Relaxed structures from a DFT study of Mg on Cu's site at the 1/2⟨110⟩ 60° dislocation in Cu (Fm-3m)

They can include metastable forms and reference structures, such as a clean host or a free molecule. Learned potentials proposed many of the starting structures, and made any amorphous part.

The defect in the dipole's cell (Cu629Mg), relaxed in PBEsol with the first 426 atoms held:
630
Lattice="38.3183 0 -0.6299 1.134 24.7042 0.6525 0 0 7.559" pbc="T T T"
Cu 18.339 0.992 -0.262
Cu 37.302 9.267 -0.253
Cu 22.832 0.849 -0.23
Cu 27.319 0.823 -0.156
Cu 19.851 2.97 -0.183
Cu 34.447 11.239 -0.177
Cu 31.819 0.883 -0.057
Cu 24.316 2.868 -0.147
Cu 28.772 2.868 -0.083
Cu 25.798 4.902 -0.086
Cu 21.376 4.965 -0.121
Cu 16.905 5.121 -0.135
Cu 22.924 6.986 -0.073
Cu 27.272 6.958 -0.053
Cu 31.613 7.018 -0.056
Cu 18.603 7.118 -0.092
Cu 35.933 7.139 -0.117
Cu 33.022 9.123 -0.106
Cu 30.176 11.139 -0.064
Cu 31.607 13.244 -0.091
Cu 33.232 2.956 -0.027
Cu 37.722 3.107 0.033
Cu 30.205 4.933 -0.049
Cu 34.618 5.036 -0.019
Cu 24.434 9.028 -0.037
Cu 28.729 9.04 -0.048
Cu 20.152 9.137 -0.045
Cu 25.911 11.092 -0.016
Cu 21.645 11.161 -0.004
Cu 23.115 13.19 0.03
Cu 27.36 13.18 -0.005
Cu 28.777 15.287 0.007
Cu 30.151 17.4 0.036
Cu 24.568 15.238 0.063
Cu 20.353 15.375 0.083
Cu 25.974 17.339 0.115
Cu 21.868 17.389 0.132
Cu 24.024 19.441 0.17
Cu 28.649 19.459 0.201
Cu 1.882 7.311 0.271
Cu 25.514 21.459 0.269
Cu 22.476 23.546 0.329
Cu 30.078 21.494 0.379
Cu 26.986 23.493 0.387
Cu 31.522 23.528 0.525
Cu 0.779 5.183 0.729
Cu 3.948 3.23 0.837
Cu 20.588 0.906 1.011
Cu 16.083 1.089 0.986
Cu 11.574 1.232 0.953
Cu 8.514 3.272 1.002
Cu 5.376 5.264 1.049
Cu 25.073 0.823 1.06
Cu 22.087 2.905 1.091
Cu 26.544 2.857 1.143
Cu 17.604 3.058 1.067
Cu 13.071 3.241 1.051
Cu 19.151 5.034 1.129
Cu 14.624 5.216 1.125
Cu 9.965 5.306 1.124
Cu 38.073 7.225 1.056
Cu 35.164 9.186 1.094
Cu 33.741 13.292 1.095
Cu 29.57 0.842 1.157
Cu 34.068 0.947 1.237
Cu 31.001 2.902 1.207
Cu 23.59 4.921 1.154
Cu 28.002 4.907 1.194
Cu 32.408 4.977 1.225
Cu 20.756 7.04 1.176
Cu 25.098 6.959 1.198
Cu 29.444 6.98 1.209
Cu 33.777 7.071 1.185
Cu 16.478 7.215 1.163
Cu 8.213 7.37 1.197
Cu 12.332 7.409 1.169
Cu 26.582 9.021 1.222
Cu 22.288 9.067 1.22
Cu 30.876 9.075 1.191
Cu 18.027 9.23 1.212
Cu 13.807 9.441 1.219
Cu 28.043 11.108 1.226
Cu 32.311 11.181 1.15
Cu 29.481 13.21 1.22
Cu 30.89 15.311 1.211
Cu 32.265 17.403 1.168
Cu 35.471 3.026 1.258
Cu 36.843 5.107 1.274
Cu 23.778 11.107 1.253
Cu 19.519 11.247 1.256
Cu 15.279 11.455 1.26
Cu 25.239 13.164 1.277
Cu 20.992 13.262 1.296
Cu 16.753 13.47 1.3
Cu 22.46 15.28 1.336
Cu 26.672 15.254 1.301
Cu 18.243 15.485 1.344
Cu 4.005 7.338 1.35
Cu 23.921 17.324 1.386
Cu 28.05 17.378 1.352
Cu 19.789 17.499 1.393
Cu 15.524 17.684 1.382
Cu 26.353 19.438 1.435
Cu 21.692 19.502 1.432
Cu 17.148 19.687 1.429
Cu 30.935 19.482 1.532
Cu 23.237 21.484 1.509
Cu 18.7 21.659 1.49
Cu 14.21 21.822 1.469
Cu 15.713 23.815 1.548
Cu 27.796 21.473 1.567
Cu 24.729 23.501 1.611
Cu 20.22 23.628 1.573
Cu 32.362 21.517 1.75
Cu 29.252 23.505 1.707
Cu 33.785 23.576 1.852
Cu 1.669 3.186 1.986
Cu 13.827 1.177 2.232
Cu 6.231 3.251 2.2
Cu 3.078 5.236 2.17
Cu 22.832 0.849 2.29
Cu 18.339 0.992 2.257
Cu 19.851 2.97 2.336
Cu 15.343 3.156 2.32
Cu 10.794 3.279 2.294
Cu 37.302 9.267 2.267
Cu 34.447 11.239 2.343
Cu 27.319 0.823 2.363
Cu 24.316 2.868 2.373
Cu 28.772 2.868 2.437
Cu 25.798 4.902 2.434
Cu 21.376 4.965 2.399
Cu 16.905 5.121 2.384
Cu 7.662 5.286 2.365
Cu 12.299 5.29 2.387
Cu 22.924 6.986 2.447
Cu 18.603 7.118 2.427
Cu 35.933 7.139 2.403
Cu 14.389 7.326 2.424
Cu 10.282 7.41 2.438
Cu 33.022 9.123 2.414
Cu 31.607 13.244 2.429
Cu 33.018 15.344 2.383
Cu 31.819 0.883 2.463
Cu 33.232 2.956 2.492
Cu 30.205 4.933 2.47
Cu 34.618 5.036 2.501
Cu 27.272 6.958 2.466
Cu 31.613 7.018 2.463
Cu 6.117 7.343 2.503
Cu 24.434 9.028 2.483
Cu 28.729 9.04 2.472
Cu 20.152 9.137 2.475
Cu 15.915 9.339 2.473
Cu 11.7 9.499 2.49
Cu 25.911 11.092 2.504
Cu 30.176 11.139 2.456
Cu 21.645 11.161 2.515
Cu 17.398 11.351 2.517
Cu 13.156 11.537 2.525
Cu 23.115 13.19 2.549
Cu 27.36 13.18 2.514
Cu 28.777 15.287 2.526
Cu 37.722 3.107 2.552
Cu 18.872 13.364 2.558
Cu 14.627 13.561 2.56
Cu 24.568 15.238 2.583
Cu 20.353 15.375 2.603
Cu 16.121 15.583 2.602
Cu 25.974 17.339 2.635
Cu 30.151 17.4 2.555
Cu 21.868 17.389 2.652
Cu 17.672 17.601 2.65
Cu 24.025 19.441 2.689
Cu 28.649 19.459 2.72
Cu 19.401 19.596 2.692
Cu 14.919 19.76 2.68
Cu 16.449 21.751 2.742
Cu 1.882 7.311 2.79
Cu 25.514 21.459 2.788
Cu 20.964 21.561 2.758
Cu 22.476 23.546 2.849
Cu 17.964 23.725 2.821
Cu 13.468 23.881 2.791
Cu 30.078 21.494 2.898
Cu 26.986 23.493 2.907
Cu 31.522 23.528 3.045
Cu 0.779 5.183 3.249
Cu 3.948 3.23 3.357
Cu 20.588 0.906 3.531
Cu 16.083 1.089 3.505
Cu 11.574 1.232 3.472
Cu 8.514 3.272 3.521
Cu 25.073 0.823 3.579
Cu 22.087 2.905 3.61
Cu 17.604 3.058 3.587
Cu 13.071 3.241 3.571
Cu 19.151 5.034 3.649
Cu 14.624 5.216 3.644
Cu 5.376 5.264 3.569
Cu 9.965 5.306 3.644
Cu 38.073 7.225 3.576
Cu 35.164 9.186 3.614
Cu 33.741 13.292 3.615
Cu 29.57 0.842 3.676
Cu 26.544 2.857 3.662
Cu 31.001 2.902 3.727
Cu 23.59 4.921 3.674
Cu 28.002 4.907 3.713
Cu 32.408 4.977 3.744
Cu 20.756 7.04 3.696
Cu 25.098 6.959 3.718
Cu 29.444 6.98 3.729
Cu 33.777 7.071 3.705
Cu 16.478 7.215 3.683
Cu 8.213 7.37 3.717
Cu 12.332 7.409 3.689
Cu 26.582 9.021 3.741
Cu 22.288 9.067 3.739
Cu 30.876 9.075 3.711
Cu 18.027 9.23 3.732
Cu 13.807 9.441 3.739
Cu 28.043 11.108 3.746
Cu 32.311 11.181 3.669
Cu 29.481 13.21 3.74
Cu 30.89 15.311 3.731
Cu 32.265 17.403 3.688
Cu 34.068 0.947 3.757
Cu 35.471 3.026 3.777
Cu 36.843 5.107 3.793
Cu 23.778 11.107 3.772
Cu 19.519 11.247 3.776
Cu 15.279 11.455 3.779
Cu 25.239 13.164 3.796
Cu 20.992 13.262 3.816
Cu 16.753 13.47 3.819
Cu 26.672 15.254 3.821
Cu 4.005 7.338 3.87
Cu 22.46 15.28 3.855
Cu 18.243 15.485 3.864
Cu 23.921 17.324 3.905
Cu 28.05 17.378 3.872
Cu 19.789 17.499 3.913
Cu 15.524 17.684 3.902
Cu 17.148 19.687 3.948
Cu 26.353 19.438 3.955
Cu 21.692 19.502 3.951
Cu 23.237 21.484 4.028
Cu 18.7 21.659 4.01
Cu 14.21 21.822 3.989
Cu 30.935 19.482 4.052
Cu 27.796 21.473 4.087
Cu 24.729 23.501 4.13
Cu 20.22 23.628 4.093
Cu 15.713 23.815 4.068
Cu 29.252 23.505 4.226
Cu 32.362 21.517 4.27
Cu 33.785 23.576 4.372
Cu 1.669 3.186 4.505
Cu 6.231 3.251 4.719
Cu 3.078 5.236 4.69
Cu 22.832 0.849 4.81
Cu 18.339 0.992 4.777
Cu 13.827 1.177 4.751
Cu 15.343 3.156 4.84
Cu 10.794 3.279 4.814
Cu 37.302 9.267 4.786
Cu 27.319 0.823 4.883
Cu 24.316 2.868 4.892
Cu 19.851 2.97 4.856
Cu 21.376 4.965 4.919
Cu 16.905 5.121 4.904
Cu 7.662 5.286 4.885
Cu 12.299 5.29 4.907
Cu 18.603 7.118 4.947
Cu 35.933 7.139 4.922
Cu 14.389 7.326 4.943
Cu 33.022 9.123 4.934
Cu 34.447 11.239 4.862
Cu 31.607 13.244 4.948
Cu 33.018 15.344 4.902
Cu 31.819 0.883 4.982
Cu 28.772 2.868 4.956
Cu 33.232 2.956 5.012
Cu 25.798 4.902 4.953
Cu 30.205 4.933 4.99
Cu 34.618 5.036 5.02
Cu 22.924 6.986 4.966
Cu 27.272 6.958 4.986
Cu 31.613 7.018 4.983
Cu 6.117 7.343 5.022
Cu 10.282 7.41 4.958
Cu 24.434 9.028 5.003
Cu 28.729 9.04 4.992
Cu 20.152 9.137 4.994
Cu 15.915 9.339 4.992
Cu 11.7 9.499 5.01
Cu 25.911 11.092 5.023
Cu 30.176 11.139 4.975
Cu 21.645 11.161 5.035
Cu 17.398 11.351 5.037
Cu 13.156 11.537 5.045
Cu 27.36 13.18 5.034
Cu 28.777 15.287 5.046
Cu 37.722 3.107 5.072
Cu 23.115 13.19 5.069
Cu 18.872 13.364 5.078
Cu 14.627 13.561 5.08
Cu 24.568 15.238 5.102
Cu 20.353 15.375 5.122
Cu 16.121 15.583 5.122
Cu 30.151 17.4 5.075
Cu 25.974 17.339 5.155
Cu 21.868 17.389 5.172
Cu 17.672 17.601 5.17
Cu 24.024 19.441 5.209
Cu 28.649 19.459 5.24
Cu 19.401 19.596 5.211
Cu 14.919 19.76 5.199
Cu 1.882 7.311 5.31
Cu 25.514 21.459 5.308
Cu 20.964 21.561 5.278
Cu 16.449 21.751 5.262
Cu 17.964 23.725 5.341
Cu 13.468 23.881 5.311
Cu 30.078 21.494 5.418
Cu 22.476 23.546 5.368
Cu 26.986 23.493 5.427
Cu 31.522 23.528 5.564
Cu 0.779 5.183 5.768
Cu 3.948 3.23 5.877
Cu 16.083 1.089 6.025
Cu 11.574 1.232 5.992
Cu 8.514 3.272 6.041
Cu 25.073 0.823 6.099
Cu 20.588 0.906 6.05
Cu 22.087 2.905 6.13
Cu 17.604 3.058 6.107
Cu 13.071 3.241 6.09
Cu 5.376 5.264 6.088
Cu 38.073 7.225 6.096
Cu 35.164 9.186 6.133
Cu 33.741 13.292 6.134
Cu 29.57 0.842 6.196
Cu 26.544 2.857 6.182
Cu 31.001 2.902 6.247
Cu 23.59 4.921 6.194
Cu 28.002 4.907 6.233
Cu 19.151 5.034 6.168
Cu 14.624 5.216 6.164
Cu 9.965 5.306 6.164
Cu 20.756 7.04 6.215
Cu 25.098 6.959 6.237
Cu 29.444 6.98 6.249
Cu 33.777 7.071 6.224
Cu 16.478 7.215 6.202
Cu 8.213 7.37 6.236
Cu 12.332 7.409 6.209
Cu 30.876 9.075 6.231
Cu 32.311 11.181 6.189
Cu 32.265 17.403 6.207
Cu 34.068 0.947 6.277
Cu 35.471 3.026 6.297
Cu 32.408 4.977 6.264
Cu 36.843 5.107 6.313
Cu 26.582 9.021 6.261
Cu 22.288 9.067 6.259
Cu 18.027 9.23 6.251
Cu 13.807 9.441 6.258
Cu 23.778 11.107 6.292
Cu 28.043 11.108 6.265
Cu 19.519 11.247 6.296
Cu 15.279 11.455 6.299
Cu 25.239 13.164 6.316
Cu 29.481 13.21 6.259
Cu 20.992 13.262 6.335
Cu 16.753 13.47 6.339
Cu 26.672 15.254 6.34
Cu 30.89 15.311 6.251
Cu 4.005 7.338 6.389
Cu 22.46 15.28 6.375
Cu 18.243 15.485 6.384
Cu 23.921 17.324 6.425
Cu 28.05 17.378 6.392
Cu 19.789 17.499 6.433
Cu 15.524 17.684 6.422
Cu 26.353 19.438 6.475
Cu 21.692 19.502 6.471
Cu 17.148 19.687 6.468
Cu 23.237 21.484 6.548
Cu 18.7 21.659 6.53
Cu 14.21 21.822 6.509
Cu 30.935 19.482 6.572
Cu 27.796 21.473 6.606
Cu 24.729 23.501 6.65
Cu 20.22 23.628 6.614
Cu 15.713 23.815 6.588
Cu 29.252 23.505 6.746
Cu 32.362 21.517 6.789
Cu 33.785 23.576 6.892
Cu 1.669 3.186 7.025
Cu 6.231 3.251 7.239
Cu 3.078 5.236 7.209
Cu 13.827 1.177 7.271
Cu 10.794 3.279 7.334
Cu 15.343 3.156 7.359
Cu 7.662 5.286 7.405
Cu 12.299 5.29 7.426
Cu 33.018 15.344 7.422
Cu 6.117 7.343 7.542
Cu 14.389 7.326 7.463
Cu 10.282 7.41 7.478
Cu 15.915 9.339 7.512
Cu 11.7 9.499 7.53
Cu 17.398 11.351 7.556
Cu 13.156 11.537 7.565
Cu 18.872 13.364 7.599
Cu 14.627 13.561 7.599
Cu 16.121 15.583 7.641
Cu 17.672 17.601 7.689
Cu 19.401 19.596 7.732
Cu 14.919 19.76 7.72
Cu 20.964 21.561 7.798
Cu 16.449 21.751 7.781
Cu 13.468 23.881 7.83
Cu 17.964 23.725 7.86
Cu 36.319 1.028 0.007
Cu 33.236 19.515 0.436
Cu 34.636 21.572 0.59
Cu 36.042 23.651 0.636
Cu 2.517 1.182 0.718
Cu 37.767 19.653 0.666
Cu 39.142 21.736 0.677
Cu 36.51 17.537 0.843
Cu 7.055 1.241 0.867
Cu 38.007 13.444 0.908
Cu 36.581 11.313 0.997
Cu 35.152 15.406 1.005
Cu 9.596 9.492 1.25
Cu 5.38 9.429 1.329
Cu 6.794 11.526 1.326
Cu 11.033 11.574 1.276
Cu 8.232 13.635 1.326
Cu 12.497 13.623 1.303
Cu 5.42 15.623 1.334
Cu 9.699 15.719 1.335
Cu 13.989 15.658 1.338
Cu 2.453 17.686 1.34
Cu 6.893 17.768 1.321
Cu 3.861 19.819 1.31
Cu 2.229 23.819 1.326
Cu 2.533 11.456 1.442
Cu 3.965 13.554 1.392
Cu 1.099 15.567 1.446
Cu 11.197 17.778 1.36
Cu 8.305 19.843 1.365
Cu 12.708 19.812 1.406
Cu 5.295 21.862 1.354
Cu 9.759 21.886 1.421
Cu 6.733 23.91 1.412
Cu 1.119 9.35 1.524
Cu 11.229 23.915 1.505
Cu 0.257 1.113 1.929
Cu 35.523 19.576 1.856
Cu 36.896 21.655 1.904
Cu 38.296 23.736 1.926
Cu 38.646 17.618 2.03
Cu 4.785 1.221 2.052
Cu 9.321 1.251 2.181
Cu 38.713 11.391 2.163
Cu 37.284 15.492 2.158
Cu 34.386 17.446 2.241
Cu 35.875 13.361 2.262
Cu 36.319 1.028 2.526
Cu 7.492 9.456 2.54
Cu 4.666 11.494 2.634
Cu 8.913 11.564 2.555
Cu 6.102 13.588 2.61
Cu 10.364 13.648 2.569
Cu 7.544 15.71 2.6
Cu 11.847 15.704 2.593
Mg 4.675 17.733 2.606
Cu 13.364 17.743 2.632
Cu 9.032 17.788 2.61
Cu 1.676 19.719 2.581
Cu 10.504 19.84 2.647
Cu 6.121 19.861 2.609
Cu 3.059 21.817 2.588
Cu 7.542 21.898 2.648
Cu 4.481 23.878 2.623
Cu 3.255 9.402 2.669
Cu 1.818 13.5 2.717
Cu 3.231 15.586 2.654
Cu 11.983 21.868 2.71
Cu 8.99 23.928 2.725
Cu 33.237 19.515 2.956
Cu 34.636 21.572 3.11
Cu 2.518 1.182 3.238
Cu 37.767 19.653 3.182
Cu 39.142 21.737 3.193
Cu 36.042 23.651 3.155
Cu 7.056 1.241 3.387
Cu 38.008 13.444 3.429
Cu 36.51 17.538 3.362
Cu 36.582 11.313 3.518
Cu 35.152 15.406 3.524
Cu 5.38 9.429 3.849
Cu 9.596 9.492 3.769
Cu 6.794 11.526 3.846
Cu 11.033 11.573 3.796
Cu 8.232 13.636 3.842
Cu 12.497 13.623 3.822
Cu 2.229 23.819 3.845
Cu 3.964 13.553 3.917
Cu 5.416 15.625 3.899
Cu 9.699 15.719 3.851
Cu 13.989 15.658 3.857
Cu 2.458 17.684 3.906
Cu 6.893 17.768 3.89
Cu 11.197 17.778 3.879
Cu 3.862 19.821 3.876
Cu 8.304 19.843 3.889
Cu 12.707 19.812 3.926
Cu 5.297 21.863 3.877
Cu 9.758 21.887 3.942
Cu 6.735 23.91 3.934
Cu 1.119 9.35 4.044
Cu 2.532 11.456 3.963
Cu 1.101 15.566 3.969
Cu 11.228 23.915 4.025
Cu 0.257 1.115 4.448
Cu 35.522 19.576 4.376
Cu 36.895 21.655 4.422
Cu 38.296 23.738 4.445
Cu 4.785 1.22 4.572
Cu 38.639 17.621 4.557
Cu 9.318 1.248 4.701
Cu 38.716 11.396 4.682
Cu 37.286 15.493 4.679
Cu 35.876 13.362 4.782
Cu 34.384 17.446 4.759
Cu 36.319 1.029 5.046
Cu 7.493 9.454 5.058
Cu 8.913 11.563 5.074
Cu 6.107 13.581 5.137
Cu 10.365 13.647 5.087
Cu 7.561 15.696 5.124
Cu 11.848 15.704 5.112
Cu 13.366 17.744 5.15
Cu 9.04 17.784 5.138
Cu 1.658 19.729 5.103
Cu 6.08 19.808 5.123
Cu 3.052 21.822 5.116
Cu 4.481 23.876 5.144
Cu 3.255 9.404 5.189
Cu 4.666 11.496 5.155
Cu 1.828 13.519 5.237
Cu 3.258 15.636 5.167
Cu 4.67 17.73 5.158
Cu 10.501 19.838 5.168
Cu 7.522 21.874 5.168
Cu 11.982 21.867 5.23
Cu 8.981 23.918 5.245
Cu 33.236 19.515 5.476
Cu 34.636 21.572 5.629
Cu 37.76 19.655 5.703
Cu 39.137 21.741 5.714
Cu 36.042 23.651 5.675
Cu 2.518 1.182 5.758
Cu 7.054 1.238 5.907
Cu 38.011 13.447 5.948
Cu 36.501 17.538 5.882
Cu 36.582 11.314 6.037
Cu 35.152 15.407 6.044
Cu 9.596 9.491 6.289
Cu 11.032 11.574 6.316
Cu 12.497 13.623 6.342
Cu 5.381 9.429 6.368
Cu 6.797 11.518 6.365
Cu 3.965 13.57 6.434
Cu 8.238 13.63 6.363
Cu 5.412 15.659 6.396
Cu 9.706 15.715 6.372
Cu 13.989 15.658 6.377
Cu 2.487 17.69 6.403
Cu 6.856 17.76 6.385
Cu 11.206 17.777 6.399
Cu 3.869 19.785 6.372
Cu 8.288 19.834 6.407
Cu 12.708 19.812 6.445
Cu 5.292 21.847 6.395
Cu 2.225 23.826 6.365
Cu 2.533 11.462 6.482
Cu 1.111 15.573 6.487
Cu 9.751 21.881 6.461
Cu 6.731 23.903 6.452
Cu 11.225 23.913 6.545
Cu 1.119 9.351 6.563
Cu 35.522 19.577 6.896
Cu 36.895 21.655 6.944
Cu 0.257 1.115 6.97
Cu 38.296 23.737 6.966
Cu 4.784 1.22 7.091
Cu 38.635 17.621 7.06
Cu 9.318 1.248 7.22
Cu 38.716 11.397 7.202
Cu 37.284 15.493 7.196
Cu 35.875 13.362 7.301
Cu 34.385 17.446 7.282
Cu 7.493 9.454 7.58
Cu 8.913 11.562 7.596
Cu 6.108 13.581 7.641
Cu 10.365 13.647 7.61
Cu 7.562 15.697 7.634
Cu 11.848 15.704 7.633
Cu 4.67 17.73 7.615
Cu 9.041 17.784 7.641
Cu 1.657 19.729 7.614
Cu 3.051 21.822 7.619
Cu 3.255 9.404 7.708
Cu 4.667 11.497 7.671
Cu 3.259 15.637 7.698
Cu 13.366 17.744 7.672
Cu 6.08 19.808 7.654
Cu 10.502 19.838 7.685
Cu 7.522 21.874 7.687
Cu 11.982 21.867 7.749
Cu 4.48 23.875 7.662
Cu 1.829 13.52 7.756
Cu 8.981 23.918 7.764

The defect in the perfect supercell (Cu242Mg), relaxed in PBEsol with the first 39 atoms held:
243
Lattice="19.6389 0 1.2598 10.9105 18.5157 1.2598 0 0 7.559" pbc="T T T"
Cu 6.546 6.172 1.26
Cu 8.001 8.229 1.26
Cu 7.274 4.115 2.52
Cu 8.728 6.172 2.52
Cu 5.819 8.229 2.52
Cu 10.183 8.229 2.52
Cu 16.002 10.287 2.52
Cu 20.366 10.287 2.52
Cu 17.457 12.344 2.52
Cu 18.912 14.401 2.52
Cu 6.546 6.172 3.78
Cu 8.001 8.229 3.78
Cu 18.184 10.287 3.78
Cu 22.548 10.287 3.78
Cu 19.639 12.344 3.78
Cu 7.274 4.115 5.039
Cu 8.728 6.172 5.039
Cu 5.819 8.229 5.039
Cu 10.183 8.229 5.039
Cu 16.002 10.287 5.039
Cu 20.366 10.287 5.039
Cu 17.457 12.344 5.039
Cu 18.912 14.401 5.039
Cu 6.546 6.172 6.299
Cu 8.001 8.229 6.299
Cu 18.184 10.287 6.299
Cu 22.548 10.287 6.299
Cu 19.639 12.344 6.299
Cu 7.274 4.115 7.559
Cu 8.728 6.172 7.559
Cu 5.819 8.229 7.559
Cu 10.183 8.229 7.559
Cu 16.002 10.287 7.559
Cu 20.366 10.287 7.559
Cu 17.457 12.344 7.559
Cu 18.912 14.401 7.559
Cu 18.184 10.287 8.819
Cu 22.548 10.287 8.819
Cu 19.639 12.344 8.819
Cu 0.051 -0.001 0.024
Cu 2.209 -0.001 1.268
Cu 6.551 0.001 1.258
Cu 10.901 0 1.26
Cu 15.225 0.002 1.284
Cu 3.644 2.059 1.261
Cu 8.002 2.058 1.26
Cu 12.361 2.059 1.259
Cu 16.712 2.104 1.283
Cu 5.093 4.116 1.26
Cu 9.455 4.116 1.26
Cu 13.818 4.118 1.258
Cu 10.909 6.173 1.26
Cu 15.272 6.182 1.26
Cu 12.365 8.228 1.259
Cu 9.456 10.282 1.26
Cu 13.82 10.288 1.259
Cu 10.914 12.335 1.26
Cu 12.368 14.398 1.259
Cu 4.382 0 2.52
Cu 8.724 0 2.519
Cu 13.066 0.002 2.528
Cu 1.455 2.055 2.519
Cu 5.824 2.059 2.52
Cu 10.18 2.059 2.519
Cu 14.533 2.068 2.524
Cu 18.907 2.051 2.513
Cu 2.908 4.114 2.52
Cu 11.635 4.117 2.518
Cu 15.992 4.14 2.527
Cu 20.365 4.113 2.52
Cu 4.364 6.172 2.52
Cu 13.09 6.175 2.519
Cu 17.456 6.179 2.521
Cu 21.821 6.172 2.52
Cu 14.545 8.235 2.518
Cu 18.912 8.232 2.52
Cu 23.276 8.23 2.52
Cu 7.273 10.285 2.52
Cu 11.64 10.281 2.519
Cu 24.73 10.285 2.52
Cu 8.729 12.337 2.521
Cu 13.095 12.341 2.519
Cu 21.82 12.343 2.52
Cu 26.184 12.338 2.521
Cu 10.193 14.376 2.529
Cu 14.55 14.4 2.519
Cu 23.271 14.399 2.521
Cu 27.64 14.386 2.522
Cu 11.653 16.448 2.525
Cu 29.113 16.411 2.545
Cu 16.005 16.457 2.519
Cu 20.362 16.457 2.52
Cu 24.717 16.453 2.522
Cu 17.458 0 2.552
Cu 2.209 -0.001 3.772
Cu 6.551 0 3.781
Cu 10.893 0.001 3.78
Cu 15.259 0.008 3.78
Cu 3.644 2.059 3.778
Cu 8.002 2.058 3.78
Cu 12.355 2.062 3.779
Cu 16.718 2.07 3.78
Cu 5.093 4.116 3.779
Cu 9.455 4.115 3.78
Cu 13.812 4.123 3.779
Cu 18.182 4.114 3.779
Cu 10.91 6.172 3.779
Cu 15.268 6.189 3.78
Cu 19.639 6.171 3.78
Cu 12.365 8.229 3.78
Cu 16.729 8.234 3.78
Cu 21.094 8.229 3.78
Cu 9.456 10.282 3.78
Cu 13.82 10.287 3.78
Cu 10.917 12.327 3.78
Cu 15.276 12.344 3.78
Cu 24.003 12.344 3.78
Cu 12.373 14.393 3.78
Cu 16.73 14.401 3.78
Cu 21.092 14.4 3.78
Cu 25.46 14.403 3.78
Cu 13.83 16.454 3.78
Cu 18.184 16.458 3.78
Cu 22.542 16.457 3.781
Cu 26.917 16.465 3.775
Cu 10.927 18.509 3.78
Cu 0.051 -0.001 5.016
Cu 4.374 0.001 5.039
Cu 8.724 0 5.041
Cu 13.066 0.002 5.032
Cu 17.456 0 5.008
Cu 1.468 2.063 5.038
Cu 5.823 2.059 5.039
Cu 10.18 2.059 5.04
Cu 14.533 2.068 5.035
Cu 18.907 2.051 5.045
Cu 2.914 4.118 5.038
Cu 11.636 4.117 5.04
Cu 15.992 4.14 5.031
Cu 20.365 4.113 5.039
Cu 4.365 6.174 5.039
Cu 13.09 6.175 5.04
Cu 17.456 6.179 5.038
Cu 21.821 6.172 5.039
Cu 14.545 8.235 5.041
Cu 18.912 8.231 5.039
Cu 23.276 8.23 5.039
Cu 7.273 10.285 5.039
Cu 11.64 10.281 5.041
Cu 24.73 10.287 5.039
Cu 8.729 12.337 5.038
Cu 13.095 12.341 5.041
Cu 21.822 12.344 5.04
Cu 26.185 12.345 5.04
Cu 10.193 14.376 5.033
Cu 14.55 14.4 5.041
Cu 23.277 14.402 5.04
Cu 27.642 14.402 5.04
Cu 11.652 16.448 5.036
Cu 29.107 16.446 5.04
Cu 16.006 16.457 5.04
Cu 20.362 16.457 5.04
Cu 24.731 16.461 5.04
Cu 2.201 0.003 6.299
Cu 6.548 0 6.3
Cu 10.902 0 6.299
Cu 15.224 0.002 6.277
Cu 3.646 2.061 6.299
Cu 8.002 2.058 6.299
Cu 12.361 2.059 6.301
Cu 16.712 2.105 6.276
Cu 5.094 4.117 6.299
Cu 9.455 4.116 6.299
Cu 13.818 4.118 6.301
Cu 18.185 4.13 6.297
Cu 10.909 6.173 6.299
Cu 15.272 6.181 6.299
Cu 19.641 6.178 6.298
Cu 12.365 8.228 6.3
Cu 16.729 8.234 6.299
Cu 21.095 8.232 6.299
Cu 9.456 10.282 6.299
Cu 13.82 10.288 6.3
Cu 10.913 12.335 6.3
Cu 15.276 12.344 6.3
Cu 24.003 12.344 6.299
Cu 12.368 14.398 6.301
Cu 16.731 14.4 6.3
Cu 21.092 14.4 6.299
Cu 25.459 14.403 6.3
Cu 13.824 16.457 6.301
Cu 18.183 16.457 6.299
Cu 22.541 16.457 6.298
Cu 26.918 16.465 6.306
Cu 29.113 16.412 7.537
Cu 4.373 0.001 7.559
Cu 8.727 0 7.559
Mg 17.457 0 7.56
Cu 1.469 2.063 7.561
Cu 5.824 2.059 7.559
Cu 10.181 2.059 7.559
Cu 14.551 2.055 7.559
Cu 18.943 2.102 7.559
Cu 2.914 4.118 7.56
Cu 11.636 4.116 7.559
Cu 15.999 4.133 7.559
Cu 20.38 4.135 7.559
Cu 4.366 6.173 7.559
Cu 13.091 6.173 7.559
Cu 17.457 6.182 7.559
Cu 21.827 6.18 7.559
Cu 14.546 8.233 7.559
Cu 18.913 8.233 7.559
Cu 23.278 8.232 7.559
Cu 7.273 10.283 7.559
Cu 11.639 10.283 7.559
Cu 24.73 10.286 7.559
Cu 8.728 12.334 7.559
Cu 13.094 12.343 7.559
Cu 21.82 12.343 7.559
Cu 26.184 12.339 7.558
Cu 10.187 14.383 7.56
Cu 14.549 14.4 7.559
Cu 23.271 14.398 7.558
Cu 27.639 14.387 7.558
Cu 11.635 16.461 7.56
Cu 16.004 16.458 7.559
Cu 20.362 16.457 7.559
Cu 24.717 16.453 7.557
Cu 18.185 4.129 8.82
Cu 19.64 6.178 8.82
Cu 16.73 8.234 8.819
Cu 21.095 8.231 8.819
Cu 15.276 12.344 8.819
Cu 23.998 12.337 8.819
Cu 16.731 14.4 8.819
Cu 21.091 14.4 8.819
Cu 25.444 14.382 8.819
Cu 26.882 16.414 8.82
Cu 13.824 16.457 8.818
Cu 18.183 16.458 8.819
Cu 22.54 16.456 8.819
Cu 23.985 18.514 8.82
